Relaxed structures from a DFT study of atomic N adsorbed on Mo(321)

They can include metastable forms and reference structures, such as a clean host or a free molecule. Learned potentials proposed many of the starting structures, and made any amorphous part.

A slab (Mo66N), relaxed in rev-vdW-DF2 with the first 30 atoms held:
67
Lattice="9.9571 0 0 -1.9914 11.1768 0 0 0 22.5" pbc="T T F"
Mo 0 0 6
Mo 7.966 1.863 6
Mo 5.974 3.726 6
Mo 3.983 5.588 6
Mo 1.991 7.451 6
Mo 0 9.314 6
Mo 2.987 0.532 6.841
Mo 0.996 2.395 6.841
Mo 8.961 4.258 6.841
Mo 6.97 6.121 6.841
Mo 4.978 7.983 6.841
Mo 2.987 9.846 6.841
Mo 5.974 1.065 7.683
Mo 3.983 2.927 7.683
Mo 1.991 4.79 7.683
Mo 0 6.653 7.683
Mo 7.966 8.516 7.683
Mo 5.974 10.379 7.683
Mo 8.961 1.597 8.525
Mo 6.97 3.46 8.525
Mo 4.978 5.322 8.525
Mo 2.987 7.185 8.525
Mo 0.996 9.048 8.525
Mo -0.996 10.911 8.525
Mo 3.983 0.266 9.366
Mo 1.991 2.129 9.366
Mo 0 3.992 9.366
Mo 7.966 5.854 9.366
Mo 5.974 7.717 9.366
Mo 3.983 9.58 9.366
Mo 6.989 0.796 10.213
Mo 5.003 2.659 10.221
Mo 3.01 4.516 10.219
Mo 1.023 6.374 10.218
Mo -0.972 8.23 10.223
Mo 6.992 10.105 10.206
Mo 0.044 1.309 11.058
Mo 7.996 3.171 11.072
Mo 6.011 5.026 11.057
Mo 4.025 6.89 11.078
Mo 2.029 8.749 11.066
Mo 0.04 10.613 11.065
Mo 3.034 1.839 11.903
Mo 1.048 3.705 11.906
Mo -0.966 5.561 11.905
Mo 6.979 7.442 11.914
Mo 5.012 9.306 11.894
Mo 3.018 11.154 11.896
Mo 8.013 9.842 12.746
Mo 7.991 0.512 12.757
Mo 6.005 2.386 12.78
Mo 4.026 4.242 12.777
Mo 2.037 6.096 12.776
Mo 0.027 7.944 12.797
Mo 0.977 1.064 13.482
Mo 8.974 2.861 13.46
Mo 4.964 6.691 13.466
Mo 2.942 8.543 13.483
Mo 0.963 10.383 13.479
Mo 6.992 4.824 13.559
Mo 3.966 1.565 14.222
Mo 1.992 3.417 14.229
Mo 5.923 9.114 14.241
Mo 3.947 10.883 14.215
Mo -0.083 5.218 14.255
Mo 7.87 7.381 14.307
N 8.121 5.58 15.069

A slab (Mo66N), relaxed in rev-vdW-DF2 with the first 30 atoms held:
67
Lattice="9.9571 0 0 -1.9914 11.1768 0 0 0 22.5" pbc="T T F"
Mo 0 0 6
Mo 7.966 1.863 6
Mo 5.974 3.726 6
Mo 3.983 5.588 6
Mo 1.991 7.451 6
Mo 0 9.314 6
Mo 2.987 0.532 6.841
Mo 0.996 2.395 6.841
Mo 8.961 4.258 6.841
Mo 6.97 6.121 6.841
Mo 4.978 7.983 6.841
Mo 2.987 9.846 6.841
Mo 5.974 1.065 7.683
Mo 3.983 2.927 7.683
Mo 1.991 4.79 7.683
Mo 0 6.653 7.683
Mo 7.966 8.516 7.683
Mo 5.974 10.379 7.683
Mo 8.961 1.597 8.525
Mo 6.97 3.46 8.525
Mo 4.978 5.322 8.525
Mo 2.987 7.185 8.525
Mo 0.996 9.048 8.525
Mo -0.996 10.911 8.525
Mo 3.983 0.266 9.366
Mo 1.991 2.129 9.366
Mo 0 3.992 9.366
Mo 7.966 5.854 9.366
Mo 5.974 7.717 9.366
Mo 3.983 9.58 9.366
Mo 7 0.778 10.196
Mo 4.992 2.659 10.213
Mo 3.006 4.519 10.213
Mo 1.008 6.376 10.226
Mo -0.977 8.239 10.221
Mo 6.995 10.097 10.218
Mo 0.053 1.296 11.064
Mo 8.018 3.184 11.058
Mo 6.005 5.023 11.083
Mo 4.007 6.899 11.066
Mo 2.017 8.754 11.066
Mo 0.04 10.619 11.078
Mo 3.04 1.865 11.925
Mo 1.024 3.713 11.905
Mo -0.971 5.582 11.904
Mo 7.003 7.406 11.92
Mo 5.015 9.296 11.903
Mo 3.006 11.136 11.911
Mo 6.098 2.285 12.671
Mo 8.027 0.503 12.769
Mo 3.979 4.288 12.814
Mo 1.998 6.118 12.777
Mo 0.014 7.997 12.799
Mo 7.992 9.821 12.776
Mo 1.009 1.065 13.497
Mo 8.961 2.948 13.451
Mo 4.911 6.772 13.491
Mo 2.94 8.533 13.495
Mo 0.959 10.401 13.493
Mo 6.816 4.718 13.581
Mo 4.105 1.781 14.246
Mo 1.856 3.459 14.233
N 5.316 3.459 14.211
Mo -0.093 5.297 14.227
Mo 7.903 7.128 14.229
Mo 5.954 9.039 14.238
Mo 3.944 10.877 14.208

A slab (Mo66N), relaxed in rev-vdW-DF2 with the first 30 atoms held:
67
Lattice="9.9571 0 0 -1.9914 11.1768 0 0 0 22.5" pbc="T T F"
Mo 0 0 6
Mo 7.966 1.863 6
Mo 5.974 3.726 6
Mo 3.983 5.588 6
Mo 1.991 7.451 6
Mo 0 9.314 6
Mo 2.987 0.532 6.841
Mo 0.996 2.395 6.841
Mo 8.961 4.258 6.841
Mo 6.97 6.121 6.841
Mo 4.978 7.983 6.841
Mo 2.987 9.846 6.841
Mo 5.974 1.065 7.683
Mo 3.983 2.927 7.683
Mo 1.991 4.79 7.683
Mo 0 6.653 7.683
Mo 7.966 8.516 7.683
Mo 5.974 10.379 7.683
Mo 8.961 1.597 8.525
Mo 6.97 3.46 8.525
Mo 4.978 5.322 8.525
Mo 2.987 7.185 8.525
Mo 0.996 9.048 8.525
Mo -0.996 10.911 8.525
Mo 3.983 0.266 9.366
Mo 1.991 2.129 9.366
Mo 0 3.992 9.366
Mo 7.966 5.854 9.366
Mo 5.974 7.717 9.366
Mo 3.983 9.58 9.366
Mo 6.989 0.784 10.211
Mo 5.004 2.651 10.213
Mo 3.013 4.514 10.217
Mo 1.022 6.381 10.221
Mo -0.975 8.237 10.21
Mo 6.993 10.108 10.21
Mo 2.02 8.765 11.047
Mo 0.036 1.31 11.071
Mo 8.007 3.165 11.068
Mo 6.018 5.038 11.063
Mo 4.02 6.897 11.089
Mo 0.033 10.614 11.08
Mo 3.025 1.835 11.902
Mo 1.032 3.698 11.899
Mo -0.956 5.562 11.907
Mo 7.015 7.457 11.93
Mo 5.012 9.299 11.911
Mo 3.011 11.153 11.91
Mo 7.994 0.508 12.774
Mo 6.01 2.383 12.766
Mo 4.007 4.239 12.763
Mo 2.014 6.12 12.751
Mo 0.035 7.973 12.765
Mo 8.028 9.854 12.759
Mo 0.958 1.097 13.495
Mo 8.933 2.934 13.492
Mo 6.962 4.801 13.484
Mo 4.988 6.57 13.525
Mo 0.983 10.398 13.491
Mo 2.989 8.525 13.56
Mo 3.962 1.595 14.231
Mo 1.966 3.429 14.221
Mo 0.011 5.286 14.208
Mo 7.966 7.2 14.216
Mo 3.941 11.018 14.237
Mo 5.904 9.05 14.312
N 4.372 8.007 14.878
